Relaxed structures from a DFT study of interstitial H near the interface of SiO2 on Si(001) (model 2)

They can include metastable forms and reference structures, such as a clean host or a free molecule. Learned potentials proposed many of the starting structures, and made any amorphous part.

A periodic cell (H7O84Si167, net moment 1 μB), relaxed in HSE06:
258
Lattice="12.1738 0 0 0 12.1738 0 0.0833 -0.0539 29.9199" pbc="T T T"
H 12.096 8.161 0.073
Si 9.043 6.94 0.232
Si 7.029 10.744 0.556
Si 4.103 5.251 0.688
O 7.831 7.922 0.693
Si 0.929 0.405 0.841
O 8.594 5.568 0.956
Si 10.049 3.007 1.113
O 3.889 6.8 1.09
Si 11.14 7.747 1.113
H 3.523 1.225 1.171
Si 4.91 1.753 1.248
Si 0.008 4.097 1.241
O 2.042 11.428 1.172
Si 10.909 11.637 1.287
O 2.983 9.099 1.907
Si 7.308 8.843 1.962
Si 6.15 0.047 2.231
Si 1.125 2.337 2.309
Si 8.73 4.588 2.258
Si 4.738 3.757 2.384
Si 3.541 7.653 2.436
Si 9.919 1.147 2.501
Si 12.041 6.066 2.485
Si 10.988 9.647 2.486
Si 2.511 10.561 2.474
Si 5.585 8.007 3.528
Si 6.734 4.27 3.553
Si 9.025 9.187 3.637
Si 4.354 11.494 3.628
Si 7.928 0.659 3.652
Si 2.953 3.003 3.687
Si 1.789 6.675 3.714
Si 10.267 5.457 3.842
Si 0.632 10.218 3.842
Si 11.645 1.813 3.887
Si 6.127 6.126 4.907
Si 3.676 1.163 4.981
Si 7.305 2.475 5.003
Si 4.936 9.716 5.033
Si 8.489 10.993 5.03
Si 2.387 4.836 5.056
Si 9.632 7.351 5.057
Si 0.045 12.104 5.136
Si 10.969 3.654 5.17
Si 1.219 8.426 5.18
Si 4.287 5.478 6.312
Si 1.892 0.561 6.42
Si 5.483 1.828 6.356
Si 9.109 3.031 6.433
Si 7.851 6.702 6.414
Si 11.496 7.885 6.439
Si 3.1 9.092 6.411
Si 6.703 10.36 6.415
Si 10.333 11.537 6.409
Si 0.616 4.269 6.492
Si 6.093 0.012 7.743
Si 4.879 3.658 7.718
Si 3.677 7.268 7.748
Si 9.737 1.19 7.764
Si 1.25 2.396 7.771
Si 8.498 4.871 7.768
Si 12.139 6.087 7.821
Si 7.276 8.529 7.773
Si 10.935 9.726 7.784
Si 2.48 10.919 7.776
Si 7.919 0.582 9.11
Si 11.584 1.775 9.115
Si 3.066 3.036 9.114
Si 6.685 4.247 9.124
Si 1.83 6.713 9.12
Si 5.461 7.915 9.132
Si 9.106 9.117 9.125
Si 0.619 10.331 9.113
Si 4.289 11.571 9.12
Si 10.316 5.459 9.154
Si 3.666 1.202 10.488
Si 7.287 2.387 10.46
Si 10.943 3.595 10.457
Si 2.44 4.872 10.451
Si 6.098 6.097 10.471
Si 9.724 7.315 10.486
Si 1.223 8.534 10.502
Si 4.867 9.756 10.485
Si 8.525 10.944 10.486
Si 12.194 12.132 10.505
Si 9.117 2.955 11.803
Si 0.599 4.247 11.777
Si 4.272 5.481 11.807
Si 7.909 6.728 11.845
Si 11.543 7.937 11.846
Si 6.693 10.368 11.832
Si 1.857 0.563 11.866
Si 5.484 1.788 11.859
Si 3.042 9.186 11.858
Si 10.363 11.5 11.861
Si 1.245 2.439 13.124
Si 8.5 4.819 13.076
Si 12.12 6.066 13.115
Si 3.687 7.335 13.127
Si 9.71 1.131 13.197
Si 4.904 3.656 13.161
Si 7.35 8.602 13.204
Si 10.979 9.721 13.312
Si 2.429 10.943 13.337
Si 6.031 12.123 13.254
Si 11.596 1.791 14.432
Si 10.27 5.418 14.446
Si 1.799 6.737 14.356
Si 3.08 3.035 14.477
Si 6.743 4.26 14.509
Si 5.517 7.96 14.492
Si 7.871 0.511 14.582
Si 9.132 9.166 14.686
Si 4.264 11.497 14.737
Si 0.599 10.346 14.752
Si 2.542 4.98 15.662
Si 7.399 2.435 15.831
Si 10.968 3.592 15.76
Si 6.357 6.201 15.785
Si 9.4 7.109 15.839
Si 3.661 1.283 15.939
Si 1.156 8.343 15.949
Si 12.151 0.146 15.998
Si 4.858 9.565 16.099
Si 8.486 10.981 16.142
O 7.869 6.652 16.403
Si 0.61 4.483 16.919
Si 4.226 6.033 16.989
Si 11.481 7.283 17.098
Si 10.103 0.272 17.224
Si 5.56 1.986 17.171
Si 9.346 2.595 17.166
Si 1.789 0.924 17.325
Si 3.206 8.213 17.26
Si 6.742 9.964 17.529
O 12.114 5.848 17.558
O 5.315 3.341 18.034
O 6.006 0.852 18.234
H 2.158 11.975 18.221
Si 1.462 3.016 18.488
O 11.328 8.066 18.502
O 9.117 3.355 18.626
Si 4.274 4.408 18.66
O 2.985 8.495 18.866
O 2.898 3.616 18.995
Si 6.015 11.616 19.006
O 9.936 10.163 19.146
Si 7.283 8.405 19.338
O 8.835 7.863 19.411
Si 10.499 11.658 19.383
O 6.263 7.133 19.485
Si 10.251 8.641 19.532
O 4.533 11.382 19.621
O 0.496 2.96 19.786
O 12.064 11.701 19.847
O 4.886 4.94 20.057
Si 8.906 3.205 20.229
O 7.065 11.704 20.239
O 7.901 1.978 20.51
Si 2.936 8.313 20.475
O 9.646 0.063 20.633
Si 5.387 6.361 20.628
H 7.062 9.223 20.551
O 2.328 0.023 20.798
O 10.326 2.889 20.921
O 1.444 7.894 20.934
Si 8.123 0.462 21.014
O 8.252 4.493 20.969
O 4.075 7.259 20.965
O 10.982 8.65 20.96
Si 3.651 11.264 20.963
Si 11.906 2.768 21.184
O 3.236 9.728 21.172
Si 0.752 12.115 21.167
Si 12.202 7.907 21.717
O 0.181 1.329 21.754
O 11.714 6.375 21.822
O 6.314 5.988 21.911
O 4.537 11.692 22.234
O 0.111 3.858 22.295
Si 7.344 4.784 22.293
O 0.632 10.997 22.297
H 7.942 0.324 22.46
O 6.585 3.418 22.742
Si 11.999 5.286 22.963
O 0.121 8.641 23.166
O 8.246 5.216 23.572
Si 12.222 10.212 23.561
O 4.983 1.558 23.73
O 1.138 5.776 23.742
H 3.304 8.009 23.674
Si 4.603 -0.003 23.768
O 10.711 10.739 23.81
O 10.802 5.299 24.028
Si 6.109 2.642 24.082
O 3.157 11.922 24.444
Si 9.411 4.794 24.622
O 5.719 11.384 24.614
O 7.326 1.87 24.834
O 9.54 3.183 24.756
O 8.206 10.624 24.795
O 0.976 10.497 24.863
O 3.219 5.221 25.041
O 5.598 6.345 24.97
O 6.32 8.869 24.974
Si 9.722 11.094 25.039
O 5.457 3.736 25.063
O 9.648 0.537 25.226
Si 1.636 5.404 25.215
Si 6.723 10.382 25.361
Si 8.826 1.917 25.453
Si 4.73 5.089 25.504
Si 2.382 10.991 25.503
O 0.958 3.984 25.644
Si 6.029 7.592 25.899
O 3.302 9.729 25.918
O 9.172 5.471 26.076
O 1.262 6.624 26.215
O 10.307 10.194 26.244
O 2.892 2.45 26.569
Si 1.364 2.914 26.796
O 7.348 7.236 26.757
O 0.43 1.569 26.86
O 4.827 7.9 26.931
O 2.124 11.773 26.887
O 8.764 2.21 27.037
O 6.651 10.543 26.988
O 4.732 5.139 27.119
H 3.605 2.631 27.186
Si 8.257 6.018 27.294
Si 3.718 8.997 27.306
O 12.009 8.509 27.515
Si 1.078 7.434 27.604
Si 11.121 9.881 27.591
Si 0.888 0.237 27.695
O 7.294 4.798 27.776
O 2.412 8.297 27.945
O 12 11.211 27.877
O 5.415 2.904 28.103
O 1.155 3.698 28.176
Si 5.76 4.493 28.164
O 5.48 0.279 28.296
O 4.421 10.031 28.347
Si 5.825 10.858 28.375
O 9.286 0.155 28.533
O 9.126 6.579 28.544
Si 8.864 1.716 28.555
O 0.904 6.283 28.747
O 9.999 9.791 28.779
Si 5.846 1.66 29.062
O 1.265 0.734 29.192
O 7.439 1.802 29.304
Si 1.297 4.799 29.324
O 9.848 2.654 29.426
O 5.471 5.115 29.615
Si 9.393 11.093 29.61
O 2.857 4.746 29.802

A periodic cell (H7O84Si167, charge -1), relaxed in HSE06:
258
Lattice="12.1738 0 0 0 12.1738 0 0.0833 -0.0539 29.9199" pbc="T T T"
H 12.142 8.123 0.083
Si 9.039 6.975 0.227
Si 3.999 5.279 0.6
Si 6.948 10.756 0.565
O 7.826 7.963 0.69
Si 0.89 0.421 0.847
O 8.567 5.618 0.977
Si 10.017 3.035 1.099
O 3.812 6.814 1.068
Si 11.145 7.759 1.095
H 3.472 1.231 1.191
Si 4.858 1.765 1.238
Si 12.154 4.132 1.17
O 1.999 11.448 1.206
Si 10.859 11.661 1.285
O 2.955 9.117 1.928
Si 7.281 8.861 1.96
Si 6.101 0.067 2.234
Si 1.076 2.374 2.284
Si 4.675 3.795 2.325
Si 8.698 4.61 2.252
Si 3.498 7.656 2.424
Si 9.885 1.177 2.5
Si 12.002 6.067 2.473
Si 10.964 9.66 2.469
Si 2.474 10.574 2.493
Si 6.681 4.287 3.52
Si 5.552 8.008 3.513
Si 7.893 0.676 3.644
Si 9.005 9.202 3.63
Si 4.319 11.512 3.638
Si 2.916 3.026 3.66
Si 1.748 6.681 3.707
Si 10.241 5.461 3.843
Si 0.591 10.229 3.848
Si 11.615 1.841 3.88
Si 6.097 6.135 4.898
Si 3.643 1.19 4.972
Si 7.266 2.498 4.985
Si 2.363 4.849 5.05
Si 4.912 9.722 5.024
Si 8.466 11.009 5.021
Si 9.611 7.362 5.051
Si 0.018 12.128 5.128
Si 10.943 3.668 5.176
Si 1.191 8.435 5.177
Si 5.455 1.845 6.349
Si 4.263 5.489 6.308
Si 1.866 0.581 6.415
Si 9.076 3.045 6.425
Si 7.828 6.712 6.404
Si 11.473 7.895 6.44
Si 3.077 9.102 6.406
Si 6.681 10.368 6.407
Si 10.31 11.555 6.404
Si 0.595 4.284 6.492
Si 6.073 0.025 7.733
Si 4.86 3.672 7.717
Si 3.66 7.281 7.746
Si 9.713 1.207 7.761
Si 1.231 2.412 7.773
Si 8.478 4.885 7.765
Si 12.123 6.101 7.823
Si 7.259 8.54 7.768
Si 10.917 9.743 7.78
Si 2.462 10.935 7.768
Si 7.9 0.592 9.107
Si 11.564 1.789 9.114
Si 3.051 3.048 9.116
Si 6.669 4.258 9.124
Si 1.817 6.726 9.123
Si 5.447 7.926 9.131
Si 9.09 9.129 9.123
Si 0.604 10.344 9.109
Si 4.274 11.582 9.114
Si 10.3 5.469 9.154
Si 3.658 1.214 10.488
Si 7.275 2.398 10.461
Si 10.932 3.609 10.46
Si 2.432 4.886 10.455
Si 6.089 6.11 10.472
Si 9.715 7.328 10.488
Si 1.214 8.549 10.503
Si 4.857 9.769 10.484
Si 8.513 10.957 10.485
Si 12.183 12.146 10.504
Si 9.108 2.963 11.806
Si 0.592 4.259 11.782
Si 4.267 5.492 11.812
Si 7.902 6.737 11.847
Si 11.536 7.949 11.849
Si 6.683 10.381 11.834
Si 1.852 0.574 11.865
Si 5.476 1.799 11.864
Si 3.035 9.198 11.861
Si 10.355 11.51 11.862
Si 1.247 2.45 13.126
Si 8.498 4.828 13.081
Si 12.121 6.081 13.122
Si 3.687 7.347 13.131
Si 9.71 1.14 13.202
Si 4.902 3.668 13.168
Si 7.345 8.614 13.204
Si 10.979 9.734 13.317
Si 2.428 10.956 13.342
Si 6.029 12.137 13.261
Si 11.603 1.794 14.435
Si 1.804 6.747 14.367
Si 3.078 3.05 14.486
Si 6.745 4.266 14.519
Si 10.272 5.423 14.45
Si 5.517 7.973 14.498
Si 7.874 0.52 14.589
Si 9.129 9.174 14.687
Si 4.262 11.513 14.748
Si 0.604 10.356 14.759
Si 2.544 4.993 15.679
Si 7.412 2.442 15.845
Si 10.985 3.597 15.76
Si 6.361 6.213 15.788
Si 9.404 7.118 15.84
Si 12.159 0.154 16.009
Si 3.661 1.303 15.952
Si 1.173 8.356 15.96
Si 4.866 9.579 16.11
Si 8.485 10.985 16.148
O 7.874 6.663 16.406
Si 0.612 4.494 16.945
Si 4.236 6.048 16.998
Si 11.491 7.301 17.091
Si 10.111 0.259 17.234
Si 5.569 1.997 17.18
Si 9.375 2.594 17.167
Si 1.792 0.945 17.346
Si 3.226 8.23 17.287
Si 6.747 9.975 17.547
O 12.107 5.863 17.565
O 5.348 3.362 18.035
O 5.991 0.858 18.245
H 2.177 11.993 18.232
Si 1.479 3.039 18.526
O 11.35 8.116 18.476
O 9.203 3.373 18.621
Si 4.306 4.425 18.668
O 3.044 8.516 18.898
O 2.933 3.625 18.985
Si 6.032 11.631 19.033
O 9.96 10.159 19.238
Si 7.318 8.406 19.345
O 8.865 7.853 19.388
Si 10.522 11.661 19.4
O 6.294 7.142 19.505
Si 10.284 8.623 19.553
O 4.57 11.397 19.688
O 12.096 11.736 19.817
O 0.565 3.009 19.857
O 4.913 4.953 20.065
Si 8.98 3.231 20.225
O 7.116 11.732 20.233
O 7.965 2.005 20.475
Si 2.988 8.324 20.511
O 9.693 0.097 20.647
H 7.124 9.232 20.558
Si 5.432 6.362 20.656
O 2.338 0.007 20.818
O 10.388 2.927 20.946
O 8.317 4.525 20.937
O 1.492 7.901 20.94
Si 8.166 0.498 21.014
O 4.127 7.267 21
O 11.012 8.532 20.973
Si 3.674 11.278 21.025
O 3.291 9.73 21.226
Si 0.759 12.111 21.169
Si 11.962 2.791 21.25
O 0.203 1.322 21.767
Si 0.09 7.862 21.755
O 6.375 5.968 21.918
O 11.861 6.32 21.916
Si 7.426 4.772 22.284
O 0.578 10.964 22.254
O 4.516 11.751 22.304
O 0.177 3.827 22.401
H 7.969 0.371 22.456
O 6.689 3.378 22.686
Si 12.126 5.262 23.1
O 0.167 8.629 23.178
O 8.343 5.185 23.555
Si 12.232 10.199 23.565
Si 4.616 0.058 23.844
O 5.047 1.612 23.793
O 10.716 10.686 23.845
O 1.261 5.739 23.882
Si 6.278 2.609 24.059
O 10.884 5.299 24.112
O 3.173 12.036 24.543
O 5.735 11.405 24.641
O 7.484 1.742 24.709
O 3.484 4.791 24.708
Si 9.478 4.776 24.654
O 9.623 3.166 24.781
O 1.023 10.528 24.811
O 5.616 6.38 24.876
O 8.229 10.684 24.861
O 6.373 8.888 24.967
O 5.875 3.761 25.101
Si 9.772 11.069 25.109
Si 1.976 5.159 25.213
O 9.785 0.518 25.287
Si 4.906 5.017 25.381
Si 6.738 10.401 25.391
Si 8.922 1.876 25.45
O 1.203 3.745 25.527
Si 2.402 11 25.52
O 3.386 9.759 25.819
Si 6.035 7.595 25.861
O 9.17 5.434 26.1
H 0.138 7.28 26.094
O 10.335 10.159 26.3
O 2.048 6.144 26.449
O 7.338 7.196 26.727
O 0.445 1.487 26.835
Si 1.413 2.803 26.82
O 2.918 2.226 26.877
O 4.838 7.899 26.884
O 8.723 2.201 27.019
O 4.788 5.116 26.989
O 6.627 10.543 27.017
O 2.056 11.627 26.959
Si 3.668 8.956 27.217
H 3.661 2.67 27.294
Si 8.251 6.003 27.303
Si 1.002 7.327 27.297
Si 0.851 0.191 27.735
O 2.317 8.29 27.72
Si 11.096 9.884 27.709
O 7.298 4.79 27.828
O 12.032 8.628 27.829
O 11.855 11.306 27.989
O 5.368 2.916 28.096
O 1.024 3.67 28.112
Si 5.74 4.504 28.119
O 5.423 0.267 28.303
O 4.359 9.988 28.302
Si 5.743 10.835 28.369
O 9.104 6.594 28.55
O 9.193 0.179 28.557
Si 8.799 1.74 28.551
O 0.737 6.281 28.601
O 9.87 9.821 28.82
Si 5.783 1.661 29.046
O 1.264 0.741 29.211
Si 1.199 4.849 29.179
O 7.371 1.838 29.294
O 9.783 2.678 29.422
O 5.375 5.16 29.541
Si 9.303 11.123 29.633
O 2.76 4.793 29.706
